Relaxed structures from a DFT study of these cases:
- the reaction MoCl5 → MoCl4* + Cl* at a full inhibitor layer of aniline (bound by aniline → C6H6N* + ½ H2; 2.0 per nm²), less one molecule per cell, on bare Co(0001)
- MoCl5 adsorbed on a full inhibitor layer of aniline (bound by aniline → C6H6N* + ½ H2; 2.0 per nm²), less one molecule per cell, on bare Co(0001)
- MoCl5 adsorbed on a full inhibitor layer of aniline (bound by aniline → C6H6N* + ½ H2; 2.0 per nm²) on bare Co(0001)

They can include metastable forms and reference structures, such as a clean host or a free molecule. Learned potentials proposed many of the starting structures, and made any amorphous part.

A slab (C18Cl5Co112H18MoN3, net moment 201.5 μB), relaxed in r2SCAN+rVV10 with the first 56 atoms held:
157
Lattice="13.0347 0 0 -6.5174 11.2884 0 0 0 25" pbc="T T F"
Co 3.724 0.537 6
Co 10.242 0.537 6
Co -0.466 1.344 6
Co 6.052 1.344 6
Co 1.862 2.15 6
Co 8.38 2.15 6
Co 4.19 2.957 6
Co 10.707 2.957 6
Co 0 3.763 6
Co 6.517 3.763 6
Co 2.328 4.569 6
Co 8.845 4.569 6
Co -1.862 5.375 6
Co 4.655 5.375 6
Co 0.465 6.182 6
Co 6.983 6.182 6
Co -3.724 6.988 6
Co 2.793 6.988 6
Co -1.397 7.794 6
Co 5.121 7.794 6
Co 0.931 8.601 6
Co 7.448 8.601 6
Co -3.259 9.407 6
Co 3.259 9.407 6
Co -0.931 10.213 6
Co 5.586 10.213 6
Co -5.121 11.02 6
Co 1.397 11.02 6
Co 5.121 0.269 8.001
Co 11.638 0.269 8.001
Co 0.931 1.075 8.001
Co 7.448 1.075 8.001
Co 3.259 1.881 8.001
Co 9.776 1.881 8.001
Co -0.931 2.688 8.001
Co 5.586 2.688 8.001
Co 1.397 3.494 8.001
Co 7.914 3.494 8.001
Co 3.724 4.3 8.001
Co 10.242 4.3 8.001
Co -0.465 5.107 8.001
Co 6.052 5.107 8.001
Co 1.862 5.913 8.001
Co 8.38 5.913 8.001
Co -2.328 6.719 8.001
Co 4.19 6.719 8.001
Co 0 7.526 8.001
Co 6.517 7.526 8.001
Co -4.19 8.332 8.001
Co 2.328 8.332 8.001
Co -1.862 9.138 8.001
Co 4.655 9.138 8.001
Co 0.466 9.945 8.001
Co 6.983 9.945 8.001
Co -3.724 10.751 8.001
Co 2.793 10.751 8.001
Co 3.726 0.518 10.034
Co 10.264 0.547 10.048
Co 8.368 2.131 10.021
Co 4.198 2.97 10.027
Co 10.703 2.988 10.039
Co -3.721 7.003 10.041
Co 5.136 7.801 10.041
Co 1.391 11.021 10.044
Co -0.465 1.331 10.069
Co 6.058 1.35 10.059
Co 1.849 2.154 10.05
Co 0.026 3.773 10.069
Co 6.5 3.791 10.059
Co 2.341 4.572 10.057
Co 8.857 4.611 10.062
Co -1.847 5.374 10.062
Co 4.679 5.38 10.088
Co 0.473 6.205 10.062
Co 7.003 6.181 10.053
Co 2.81 7.015 10.065
Co -1.36 7.805 10.087
Co 0.958 8.577 10.127
Co 7.454 8.643 10.05
Co -3.232 9.426 10.072
Co 3.259 9.396 10.067
Co -0.905 10.198 10.065
Co 5.598 10.25 10.093
Co -5.104 11.016 10.11
Co 5.106 0.26 11.942
Co 3.302 1.868 11.874
Co 9.754 1.911 11.926
Co -0.952 2.712 11.938
Co 7.959 3.478 11.876
Co 1.894 5.928 11.934
Co -2.331 6.745 11.94
Co 6.538 7.51 11.915
Co -4.169 8.369 11.941
Co 2.773 10.771 11.924
Co 0.889 1.111 12.017
Co 5.612 2.656 12.029
Co 3.786 4.236 12.038
Co -0.475 5.089 11.982
Co 4.255 6.696 11.982
Co -1.873 9.132 12.041
Co 4.674 9.133 11.964
Co 0.506 9.945 12.003
Co 11.548 0.309 12.103
Co 7.44 1.068 12.063
Co 1.442 3.438 12.072
Co 10.241 4.323 12.072
Co 6.132 5.099 12.12
Co 8.412 5.993 12.083
Co -0.001 7.498 12.144
Co 6.967 9.903 12.091
Co -3.722 10.801 12.089
Co 2.39 8.369 12.172
N 6.736 2.048 13.634
N 2.457 4.246 13.601
C 8.862 3.226 13.843
C 7.421 3.253 13.859
C 2.039 5.567 13.889
C 0.64 5.914 13.91
C 2.986 6.649 13.915
Cl -1.072 10.419 13.936
N 2.679 0.039 14.123
H 2.95 1.027 14.124
C 0.549 1.217 14.078
C 12.145 1.163 14.093
H 9.3 2.249 14.076
C 9.633 4.419 14.078
C 6.724 4.502 14.088
H -0.064 5.089 14.086
C 7.5 5.706 14.145
C 8.93 5.673 14.116
H 4.042 6.378 14.06
C 5.719 10 14.065
C 7.138 10.017 14.129
C 4.946 11.211 14.14
C -5.226 11.282 14.057
C 0.21 7.253 14.212
C 2.573 7.984 14.231
C 1.194 8.277 14.309
H 5.228 9.064 14.319
H 6.07 1.79 14.369
H 11.615 2.065 14.387
H 2.88 3.728 14.376
H 1.038 2.095 14.484
H -3.583 6.54 14.502
H 7.034 6.608 14.532
H 7.697 9.171 14.515
H 3.918 11.163 14.482
H -2.461 4.343 14.615
H 5.747 4.452 14.563
H -0.775 7.428 14.635
H 3.279 8.684 14.655
H 0.903 9.239 14.702
Cl -3.225 8.5 15.715
Cl 4.259 1.978 15.786
Mo -2.75 10.834 15.913
Cl -0.872 10.466 17.215
Cl -4.526 11.206 17.287

A slab (C12Cl5Co112H12MoN2, net moment 202.5 μB), relaxed in r2SCAN+rVV10 with the first 56 atoms held:
144
Lattice="13.0347 0 0 -6.5174 11.2884 0 0 0 22.5" pbc="T T F"
Co 3.724 0.537 6
Co 10.242 0.537 6
Co -0.466 1.344 6
Co 6.052 1.344 6
Co 1.862 2.15 6
Co 8.38 2.15 6
Co 4.19 2.957 6
Co 10.707 2.957 6
Co 0 3.763 6
Co 6.517 3.763 6
Co 2.328 4.569 6
Co 8.845 4.569 6
Co -1.862 5.375 6
Co 4.655 5.375 6
Co 0.465 6.182 6
Co 6.983 6.182 6
Co -3.724 6.988 6
Co 2.793 6.988 6
Co -1.397 7.794 6
Co 5.121 7.794 6
Co 0.931 8.601 6
Co 7.448 8.601 6
Co -3.259 9.407 6
Co 3.259 9.407 6
Co -0.931 10.213 6
Co 5.586 10.213 6
Co -5.121 11.02 6
Co 1.397 11.02 6
Co 5.121 0.269 8.001
Co 11.638 0.269 8.001
Co 0.931 1.075 8.001
Co 7.448 1.075 8.001
Co 3.259 1.881 8.001
Co 9.776 1.881 8.001
Co -0.931 2.688 8.001
Co 5.586 2.688 8.001
Co 1.397 3.494 8.001
Co 7.914 3.494 8.001
Co 3.724 4.3 8.001
Co 10.242 4.3 8.001
Co -0.465 5.107 8.001
Co 6.052 5.107 8.001
Co 1.862 5.913 8.001
Co 8.38 5.913 8.001
Co -2.328 6.719 8.001
Co 4.19 6.719 8.001
Co 0 7.526 8.001
Co 6.517 7.526 8.001
Co -4.19 8.332 8.001
Co 2.328 8.332 8.001
Co -1.862 9.138 8.001
Co 4.655 9.138 8.001
Co 0.466 9.945 8.001
Co 6.983 9.945 8.001
Co -3.724 10.751 8.001
Co 2.793 10.751 8.001
Co -0.445 1.357 10.049
Co 0.017 3.791 10.043
Co 6.505 3.753 10.039
Co 2.346 4.564 10.028
Co 7.018 6.178 10.04
Co -3.252 9.411 10.017
Co 3.267 9.445 10.044
Co -0.929 10.242 10.05
Co 1.409 11.037 10.045
Co 3.731 0.532 10.088
Co 10.256 0.568 10.075
Co 6.049 1.344 10.103
Co 1.861 2.134 10.082
Co 8.404 2.139 10.066
Co 4.194 2.943 10.057
Co 10.705 2.971 10.056
Co 8.884 4.585 10.068
Co -1.844 5.372 10.055
Co 4.669 5.403 10.066
Co 0.467 6.22 10.074
Co -3.726 6.996 10.061
Co 2.81 7 10.07
Co -1.378 7.8 10.057
Co 5.098 7.794 10.064
Co 0.934 8.6 10.051
Co 7.44 8.622 10.054
Co 5.6 10.207 10.065
Co -5.147 11.034 10.115
Co 11.652 0.29 11.944
Co -0.92 2.701 11.912
Co 7.912 3.538 11.899
Co 3.762 4.273 11.928
Co 6.073 5.119 11.948
Co -2.311 6.713 11.935
Co 6.491 7.506 11.917
Co -1.87 9.139 11.932
Co 0.448 9.993 11.93
Co 7.431 1.101 12.048
Co 3.3 1.873 12.034
Co 1.431 3.495 11.957
Co -0.407 5.118 12.009
Co 1.859 5.897 11.954
Co -4.211 8.324 11.951
Co 2.337 8.365 11.957
Co 4.64 9.144 11.985
Co -3.749 10.68 11.954
Co 2.778 10.81 12.001
Co 5.103 0.26 12.125
Co 0.898 1.106 12.14
Co 9.787 1.953 12.108
Co 5.615 2.694 12.074
Co 10.333 4.34 12.077
Co 8.407 5.917 12.085
Co 4.184 6.681 12.115
Co 0 7.591 12.072
Co 6.938 9.881 12.123
N 4.047 0.889 13.722
N 6.722 2.16 13.672
C 2.795 0.3 13.937
C 7.812 3.034 13.891
C 7.573 4.455 13.883
C -3.825 10.163 13.99
C 9.156 2.538 14.08
C 10.237 3.48 14.149
H 6.553 4.766 14.13
Cl 0.917 4.878 14.126
C 9.997 4.887 14.132
C 8.647 5.393 14.098
Cl 3.015 9.478 14.073
C -5.135 9.555 14.102
C 0.346 0.502 14.224
C 1.615 1.115 14.153
Mo 1.886 7.202 14.249
C 6.734 10.354 14.19
H 4.25 1.683 14.325
Cl -0.433 8.103 14.322
H -2.949 9.607 14.313
H 6.548 1.488 14.416
Cl 4.182 6.274 14.406
H 7.841 8.525 14.436
H 9.283 1.542 14.502
H 1.751 2.133 14.503
H 11.205 3.14 14.501
H -2.252 5.54 14.5
H -0.496 1.077 14.593
H 8.43 6.317 14.623
H 5.819 9.91 14.564
Cl 1.884 7.257 16.613

A slab (C12Cl5Co112H12MoN2, net moment 202.4 μB), relaxed in r2SCAN+rVV10 with the first 56 atoms held:
144
Lattice="13.0347 0 0 -6.5174 11.2884 0 0 0 22.5" pbc="T T F"
Co 3.724 0.537 6
Co 10.242 0.537 6
Co -0.466 1.344 6
Co 6.052 1.344 6
Co 1.862 2.15 6
Co 8.38 2.15 6
Co 4.19 2.957 6
Co 10.707 2.957 6
Co 0 3.763 6
Co 6.517 3.763 6
Co 2.328 4.569 6
Co 8.845 4.569 6
Co -1.862 5.375 6
Co 4.655 5.375 6
Co 0.465 6.182 6
Co 6.983 6.182 6
Co -3.724 6.988 6
Co 2.793 6.988 6
Co -1.397 7.794 6
Co 5.121 7.794 6
Co 0.931 8.601 6
Co 7.448 8.601 6
Co -3.259 9.407 6
Co 3.259 9.407 6
Co -0.931 10.213 6
Co 5.586 10.213 6
Co -5.121 11.02 6
Co 1.397 11.02 6
Co 5.121 0.269 8.001
Co 11.638 0.269 8.001
Co 0.931 1.075 8.001
Co 7.448 1.075 8.001
Co 3.259 1.881 8.001
Co 9.776 1.881 8.001
Co -0.931 2.688 8.001
Co 5.586 2.688 8.001
Co 1.397 3.494 8.001
Co 7.914 3.494 8.001
Co 3.724 4.3 8.001
Co 10.242 4.3 8.001
Co -0.465 5.107 8.001
Co 6.052 5.107 8.001
Co 1.862 5.913 8.001
Co 8.38 5.913 8.001
Co -2.328 6.719 8.001
Co 4.19 6.719 8.001
Co 0 7.526 8.001
Co 6.517 7.526 8.001
Co -4.19 8.332 8.001
Co 2.328 8.332 8.001
Co -1.862 9.138 8.001
Co 4.655 9.138 8.001
Co 0.466 9.945 8.001
Co 6.983 9.945 8.001
Co -3.724 10.751 8.001
Co 2.793 10.751 8.001
Co 0.007 3.771 10.03
Co 2.342 4.574 10.031
Co 4.662 5.379 10.042
Co 0.48 6.194 10.047
Co 6.995 6.182 10.035
Co -3.722 7.007 10.045
Co -1.37 7.799 10.047
Co 5.125 7.792 10.034
Co -3.236 9.417 10.041
Co 5.597 10.221 10.046
Co 3.756 0.54 10.101
Co 10.246 0.566 10.073
Co -0.445 1.357 10.064
Co 6.036 1.351 10.125
Co 1.864 2.145 10.059
Co 8.404 2.141 10.083
Co 4.201 2.957 10.065
Co 10.691 2.976 10.092
Co 6.505 3.745 10.054
Co 8.868 4.569 10.055
Co -1.867 5.372 10.059
Co 2.802 7.008 10.051
Co 0.936 8.604 10.094
Co 7.448 8.63 10.059
Co 3.257 9.421 10.054
Co -0.912 10.244 10.097
Co -5.125 11.039 10.108
Co 1.391 11.031 10.08
Co 11.66 0.257 11.948
Co 1.406 3.545 11.94
Co 7.884 3.578 11.922
Co -0.439 5.088 11.934
Co 6.511 7.517 11.944
Co 4.664 9.112 11.923
Co 7.412 1.13 12.032
Co 3.23 1.917 11.975
Co -0.925 2.698 11.951
Co 3.731 4.308 11.966
Co 6.038 5.129 11.953
Co 1.89 5.922 11.959
Co 8.39 5.96 11.971
Co -2.338 6.733 11.95
Co 4.188 6.719 11.965
Co 0.029 7.463 12.027
Co 2.341 8.33 12.046
Co -4.202 8.366 11.957
Co -1.804 9.101 11.963
Co 0.493 9.943 12.049
Co -3.721 10.719 11.984
Co 2.806 10.76 11.982
Co 0.941 1.136 12.105
Co 9.81 1.886 12.126
Co 5.549 2.689 12.123
Co 10.268 4.365 12.1
Co 6.934 9.928 12.089
Co 5.102 0.168 12.261
N 6.601 2.048 13.677
C 7.825 2.712 13.869
C 7.85 4.144 13.916
Cl 1.904 9.717 13.91
C -4.19 9.795 13.938
C 2.184 0.972 14.012
C 9.121 4.822 14.034
Cl -1.376 7.464 13.955
C -3.516 11.06 14.01
C 9.044 1.969 14.13
C 7.41 9.724 14.108
C 6.636 10.91 14.137
C 0.77 0.904 14.157
C 10.271 2.655 14.226
C 10.327 4.09 14.184
H 6.94 4.655 14.228
H -3.624 8.918 14.241
N -2.13 11.168 14.179
H 2.679 1.901 14.302
H 9.12 5.868 14.334
H 6.434 1.374 14.434
H 8.951 0.956 14.504
H 6.987 8.805 14.495
H 5.605 10.849 14.475
H 0.251 1.761 14.568
H 11.134 2.122 14.609
H -1.829 4.594 14.57
H 4.573 0.767 14.651
Mo -0.719 9.686 15.083
Cl 6.618 0.283 16.246
Cl 0.613 8.226 16.365
Cl -2.497 9.318 16.544

A slab (C12Cl5Co112H12MoN2, net moment 202.8 μB), relaxed in r2SCAN+rVV10 with the first 56 atoms held:
144
Lattice="13.0347 0 0 -6.5174 11.2884 0 0 0 22.5" pbc="T T F"
Co 3.724 0.537 6
Co 10.242 0.537 6
Co -0.466 1.344 6
Co 6.052 1.344 6
Co 1.862 2.15 6
Co 8.38 2.15 6
Co 4.19 2.957 6
Co 10.707 2.957 6
Co 0 3.763 6
Co 6.517 3.763 6
Co 2.328 4.569 6
Co 8.845 4.569 6
Co -1.862 5.375 6
Co 4.655 5.375 6
Co 0.465 6.182 6
Co 6.983 6.182 6
Co -3.724 6.988 6
Co 2.793 6.988 6
Co -1.397 7.794 6
Co 5.121 7.794 6
Co 0.931 8.601 6
Co 7.448 8.601 6
Co -3.259 9.407 6
Co 3.259 9.407 6
Co -0.931 10.213 6
Co 5.586 10.213 6
Co -5.121 11.02 6
Co 1.397 11.02 6
Co 5.121 0.269 8.001
Co 11.638 0.269 8.001
Co 0.931 1.075 8.001
Co 7.448 1.075 8.001
Co 3.259 1.881 8.001
Co 9.776 1.881 8.001
Co -0.931 2.688 8.001
Co 5.586 2.688 8.001
Co 1.397 3.494 8.001
Co 7.914 3.494 8.001
Co 3.724 4.3 8.001
Co 10.242 4.3 8.001
Co -0.465 5.107 8.001
Co 6.052 5.107 8.001
Co 1.862 5.913 8.001
Co 8.38 5.913 8.001
Co -2.328 6.719 8.001
Co 4.19 6.719 8.001
Co 0 7.526 8.001
Co 6.517 7.526 8.001
Co -4.19 8.332 8.001
Co 2.328 8.332 8.001
Co -1.862 9.138 8.001
Co 4.655 9.138 8.001
Co 0.466 9.945 8.001
Co 6.983 9.945 8.001
Co -3.724 10.751 8.001
Co 2.793 10.751 8.001
Co 2.342 4.554 10.033
Co 7.005 6.18 10.026
Co -3.716 7.006 10.04
Co -1.365 7.806 10.049
Co -3.253 9.405 10.016
Co 3.269 9.438 10.041
Co -0.925 10.246 10.048
Co 1.411 11.039 10.048
Co 3.733 0.533 10.075
Co 10.254 0.573 10.08
Co -0.445 1.36 10.055
Co 6.055 1.353 10.101
Co 1.861 2.131 10.086
Co 8.414 2.153 10.086
Co 4.204 2.941 10.069
Co 10.69 2.982 10.096
Co 6.52 3.748 10.053
Co 0.013 3.782 10.052
Co 8.876 4.579 10.061
Co -1.85 5.365 10.067
Co 4.663 5.394 10.059
Co 0.462 6.215 10.076
Co 2.805 6.99 10.067
Co 5.1 7.79 10.065
Co 0.937 8.598 10.055
Co 7.443 8.614 10.06
Co 5.599 10.203 10.056
Co -5.15 11.029 10.108
Co 11.672 0.267 11.936
Co -0.932 2.692 11.931
Co 7.914 3.575 11.946
Co 3.758 4.27 11.935
Co 6.066 5.118 11.932
Co -2.296 6.748 11.918
Co 6.494 7.495 11.92
Co -1.866 9.156 11.921
Co 0.457 9.979 11.931
Co -3.738 10.699 11.933
Co 7.441 1.1 12.02
Co 3.295 1.877 12.031
Co 1.423 3.484 11.974
Co -0.43 5.111 12.007
Co 1.849 5.882 11.954
Co 8.417 5.969 11.972
Co -4.203 8.348 11.977
Co 2.342 8.349 11.958
Co 4.643 9.129 11.983
Co 2.784 10.779 11.987
Co 5.12 0.266 12.121
Co 0.907 1.081 12.147
Co 9.818 1.891 12.144
Co 5.626 2.706 12.095
Co 10.279 4.379 12.127
Co 4.181 6.675 12.1
Co -0.001 7.587 12.089
Co 6.937 9.866 12.114
N 4.02 0.856 13.707
N 6.647 1.959 13.705
C 2.796 0.217 13.923
C 7.854 2.647 13.914
C 7.811 4.079 13.945
C -3.76 10.071 13.946
C 9.044 4.824 14.028
Cl 1.008 4.824 14.119
C -5.041 9.404 14.06
Cl 3.078 9.427 14.083
C 0.351 0.3 14.241
C 1.586 0.976 14.17
C 9.112 1.969 14.164
C 10.287 4.163 14.207
H 6.879 4.552 14.247
C 6.796 10.154 14.19
H 4.203 1.648 14.32
C 10.301 2.73 14.252
H 8.984 5.879 14.295
Mo 1.974 7.146 14.257
H -2.859 9.553 14.267
H 6.451 1.219 14.374
Cl 4.276 6.196 14.371
Cl -0.336 8.029 14.367
H 7.982 8.367 14.385
H 9.088 0.946 14.522
H 1.681 1.991 14.541
H 12.518 0.826 14.618
H 11.202 2.255 14.619
H -1.895 4.712 14.587
H 5.906 9.666 14.568
Cl 2.021 7.181 16.62

A slab (C12Co112H12N2, net moment 199.7 μB), relaxed in r2SCAN+rVV10 with the first 56 atoms held:
138
Lattice="13.0347 0 0 -6.5174 11.2884 0 0 0 22.5" pbc="T T F"
Co 3.724 0.537 6
Co 10.242 0.537 6
Co -0.466 1.344 6
Co 6.052 1.344 6
Co 1.862 2.15 6
Co 8.38 2.15 6
Co 4.19 2.957 6
Co 10.707 2.957 6
Co 0 3.763 6
Co 6.517 3.763 6
Co 2.328 4.569 6
Co 8.845 4.569 6
Co -1.862 5.375 6
Co 4.655 5.375 6
Co 0.465 6.182 6
Co 6.983 6.182 6
Co -3.724 6.988 6
Co 2.793 6.988 6
Co -1.397 7.794 6
Co 5.121 7.794 6
Co 0.931 8.601 6
Co 7.448 8.601 6
Co -3.259 9.407 6
Co 3.259 9.407 6
Co -0.931 10.213 6
Co 5.586 10.213 6
Co -5.121 11.02 6
Co 1.397 11.02 6
Co 5.121 0.269 8.001
Co 11.638 0.269 8.001
Co 0.931 1.075 8.001
Co 7.448 1.075 8.001
Co 3.259 1.881 8.001
Co 9.776 1.881 8.001
Co -0.931 2.688 8.001
Co 5.586 2.688 8.001
Co 1.397 3.494 8.001
Co 7.914 3.494 8.001
Co 3.724 4.3 8.001
Co 10.242 4.3 8.001
Co -0.465 5.107 8.001
Co 6.052 5.107 8.001
Co 1.862 5.913 8.001
Co 8.38 5.913 8.001
Co -2.328 6.719 8.001
Co 4.19 6.719 8.001
Co 0 7.526 8.001
Co 6.517 7.526 8.001
Co -4.19 8.332 8.001
Co 2.328 8.332 8.001
Co -1.862 9.138 8.001
Co 4.655 9.138 8.001
Co 0.466 9.945 8.001
Co 6.983 9.945 8.001
Co -3.724 10.751 8.001
Co 2.793 10.751 8.001
Co 0.011 3.777 10.045
Co 2.339 4.571 10.045
Co 4.661 5.376 10.047
Co 6.999 6.176 10.037
Co -3.719 7.002 10.048
Co -1.375 7.806 10.034
Co 5.117 7.792 10.044
Co -3.254 9.405 10.022
Co 3.259 9.418 10.042
Co 1.4 11.04 10.048
Co 3.735 0.534 10.089
Co 10.254 0.571 10.071
Co -0.448 1.361 10.072
Co 6.048 1.352 10.113
Co 1.866 2.129 10.088
Co 8.412 2.15 10.095
Co 4.2 2.943 10.082
Co 10.693 2.983 10.11
Co 6.519 3.744 10.061
Co 8.874 4.573 10.066
Co -1.857 5.374 10.067
Co 0.48 6.195 10.056
Co 2.796 6.993 10.062
Co 0.94 8.612 10.051
Co 7.443 8.614 10.065
Co -0.924 10.24 10.064
Co 5.596 10.21 10.056
Co -5.152 11.031 10.117
Co 11.66 0.25 11.948
Co -2.295 6.762 11.939
Co 6.487 7.489 11.941
Co -1.84 9.142 11.944
Co -3.736 10.693 11.943
Co 2.79 10.745 11.95
Co 7.442 1.08 12.029
Co 3.292 1.894 12.048
Co -0.909 2.715 11.963
Co 1.42 3.503 11.96
Co 7.906 3.574 11.955
Co 3.726 4.298 11.969
Co -0.432 5.128 11.967
Co 6.032 5.125 11.952
Co 1.874 5.918 11.989
Co 8.403 5.967 11.978
Co 4.178 6.718 11.983
Co 0.014 7.534 11.987
Co -4.202 8.346 11.977
Co 2.322 8.329 11.986
Co 4.624 9.121 11.961
Co 0.476 9.943 11.963
Co 9.828 1.875 12.143
Co 5.617 2.715 12.103
Co 10.282 4.386 12.129
Co 6.925 9.863 12.119
Co 5.135 0.245 12.151
Co 0.905 1.096 12.159
N 4.013 0.846 13.718
N 6.638 1.938 13.714
C 2.785 0.215 13.934
C 7.852 2.615 13.918
C 7.821 4.045 13.961
C 9.056 4.786 14.035
C -3.783 10.071 13.959
C -5.068 9.412 14.064
C 0.339 0.318 14.24
C 1.581 0.983 14.177
C 9.108 1.929 14.157
C 10.303 2.681 14.24
C 10.297 4.116 14.198
C 6.774 10.172 14.188
H 4.195 1.646 14.32
H 6.889 4.525 14.25
H 8.999 5.841 14.301
H -2.884 9.542 14.265
H 6.449 1.19 14.377
H 7.949 8.373 14.38
H 9.081 0.9 14.498
H 1.681 1.999 14.54
H 12.51 0.85 14.614
H 11.201 2.201 14.606
H -1.877 4.657 14.57
H 5.875 9.691 14.554

A slab (C12Co112H12N2, net moment 199.5 μB), relaxed in r2SCAN+rVV10 with the first 56 atoms held:
138
Lattice="13.0347 0 0 -6.5174 11.2884 0 0 0 22.5" pbc="T T F"
Co 3.724 0.537 6
Co 10.242 0.537 6
Co -0.466 1.344 6
Co 6.052 1.344 6
Co 1.862 2.15 6
Co 8.38 2.15 6
Co 4.19 2.957 6
Co 10.707 2.957 6
Co 0 3.763 6
Co 6.517 3.763 6
Co 2.328 4.569 6
Co 8.845 4.569 6
Co -1.862 5.375 6
Co 4.655 5.375 6
Co 0.465 6.182 6
Co 6.983 6.182 6
Co -3.724 6.988 6
Co 2.793 6.988 6
Co -1.397 7.794 6
Co 5.121 7.794 6
Co 0.931 8.601 6
Co 7.448 8.601 6
Co -3.259 9.407 6
Co 3.259 9.407 6
Co -0.931 10.213 6
Co 5.586 10.213 6
Co -5.121 11.02 6
Co 1.397 11.02 6
Co 5.121 0.269 8.001
Co 11.638 0.269 8.001
Co 0.931 1.075 8.001
Co 7.448 1.075 8.001
Co 3.259 1.881 8.001
Co 9.776 1.881 8.001
Co -0.931 2.688 8.001
Co 5.586 2.688 8.001
Co 1.397 3.494 8.001
Co 7.914 3.494 8.001
Co 3.724 4.3 8.001
Co 10.242 4.3 8.001
Co -0.465 5.107 8.001
Co 6.052 5.107 8.001
Co 1.862 5.913 8.001
Co 8.38 5.913 8.001
Co -2.328 6.719 8.001
Co 4.19 6.719 8.001
Co 0 7.526 8.001
Co 6.517 7.526 8.001
Co -4.19 8.332 8.001
Co 2.328 8.332 8.001
Co -1.862 9.138 8.001
Co 4.655 9.138 8.001
Co 0.466 9.945 8.001
Co 6.983 9.945 8.001
Co -3.724 10.751 8.001
Co 2.793 10.751 8.001
Co 10.261 0.551 10.05
Co 0.021 3.781 10.032
Co 2.347 4.578 10.042
Co 4.675 5.382 10.05
Co -1.388 7.793 10.046
Co 5.115 7.796 10.038
Co -3.251 9.418 10.018
Co 3.254 9.419 10.044
Co 3.742 0.531 10.102
Co 6.054 1.334 10.129
Co -0.448 1.356 10.062
Co 1.871 2.132 10.08
Co 8.384 2.138 10.056
Co 4.199 2.941 10.055
Co 10.709 2.983 10.061
Co 6.513 3.758 10.061
Co 8.875 4.596 10.089
Co -1.851 5.377 10.074
Co 0.484 6.199 10.054
Co 7.01 6.182 10.054
Co -3.725 6.995 10.069
Co 2.8 6.998 10.06
Co 0.934 8.61 10.051
Co 7.44 8.632 10.053
Co -0.924 10.236 10.064
Co 5.597 10.212 10.072
Co -5.145 11.039 10.127
Co 1.404 11.039 10.058
Co -0.894 2.726 11.929
Co 7.955 3.505 11.926
Co 3.745 4.297 11.95
Co 6.482 7.533 11.927
Co -4.202 8.346 11.931
Co -1.844 9.119 11.937
Co 11.658 0.263 11.966
Co 3.314 1.89 12.037
Co 9.819 1.877 11.976
Co 1.433 3.521 11.953
Co -0.415 5.123 11.961
Co 6.045 5.137 11.986
Co 1.883 5.924 11.985
Co -2.315 6.715 11.983
Co 4.183 6.725 11.977
Co 0.009 7.53 11.985
Co 2.317 8.34 11.984
Co 4.618 9.128 11.963
Co 0.466 9.948 11.97
Co -3.746 10.678 11.972
Co 2.781 10.754 11.963
Co 0.901 1.141 12.138
Co 7.428 1.069 12.101
Co 5.622 2.693 12.061
Co 10.312 4.311 12.12
Co 8.367 5.965 12.094
Co 6.933 9.892 12.148
Co 5.116 0.23 12.173
N 4.046 0.922 13.743
N 6.787 2.223 13.66
C 9.145 3.001 13.93
C 7.732 3.257 13.906
C 7.316 4.633 13.909
C 2.773 0.379 13.954
C -3.902 10.251 14.027
C 1.615 1.236 14.135
H 9.461 1.961 14.095
H 6.25 4.828 14.096
C 8.252 5.697 14.142
C -5.231 9.688 14.137
C 0.321 0.671 14.201
C 10.097 4.052 14.168
C 9.649 5.401 14.174
C 6.663 10.526 14.187
H 4.248 1.741 14.311
H -3.044 9.666 14.345
H 6.541 1.657 14.469
H 1.782 2.258 14.459
H -2.694 6.178 14.49
H 7.711 8.671 14.497
H -0.501 1.282 14.555
H -1.953 3.811 14.552
H 7.892 6.627 14.562
H 5.727 10.121 14.551
